Relaxed structures: P-3m1 Nd2O2Se(0001) on P-3m1 La2O3(0001)

1 cell of Nd2O2Se(0001) on 1 of La2O3(0001), with [1-210] along [11-20]; the film is strained by −1.7% and −1.7% in the plane and +1.7% along its normal. The learned potential PET-MAD placed the film on the substrate, for up to three pairs of terminations. DFT then relaxed up to 6 Å on each side of the interface, with the rest of the substrate held and the rest of the film rigid, and the same atoms of each slab alone.

The interface (6 La, 6 Nd, 15 O and 3 Se atoms), relaxed in r2SCAN+rVV10:
30
Lattice="3.9241 0 0 -1.9621 3.3984 0 0 0 51.84" pbc="T T F"
O -0.001 2.262 6.804
La 1.959 1.127 7.432
O 0.003 0.007 8.967
La -0.003 2.263 10.461
O 1.964 1.134 11.134
O 0 2.266 12.9
La 1.962 1.133 13.558
O 0 0 15.049
La 0 2.266 16.539
O 1.962 1.133 17.198
O 0 2.266 18.987
La 1.961 1.133 19.646
O 3.923 0.001 21.148
La -0.003 2.266 22.647
O 1.959 1.133 23.308
O -0.004 2.266 25.09
Nd 1.958 1.133 25.713
Se 3.92 0 27.76
Nd -0.004 2.266 29.806
O 1.957 1.133 30.43
O -0.005 2.266 32.203
Nd 1.957 1.133 32.83
Se 3.919 0.001 34.887
Nd -0.005 2.266 36.944
O 1.957 1.133 37.571
O -0.005 2.266 39.343
Nd 1.957 1.133 39.971
Se 3.915 0.002 42.098
Nd -0.007 2.265 44.22
O 1.957 1.132 44.827

The strained slab of P-3m1 Nd2O2Se(0001) alone (6 Nd, 6 O and 3 Se atoms), relaxed in r2SCAN+rVV10:
15
Lattice="3.9241 0 0 -1.9621 3.3984 0 0 0 33.6" pbc="T T F"
O -0.005 2.265 7.039
Nd 1.957 1.132 7.644
Se 1.957 3.397 9.695
Nd -0.004 2.264 11.743
O 1.958 1.131 12.369
O -0.005 2.264 14.141
Nd 1.957 1.131 14.768
Se 1.957 3.397 16.825
Nd -0.004 2.264 18.882
O 1.958 1.131 19.509
O -0.005 2.264 21.282
Nd 1.957 1.131 21.909
Se 1.954 3.398 24.036
Nd -0.007 2.263 26.158
O 1.957 1.13 26.766
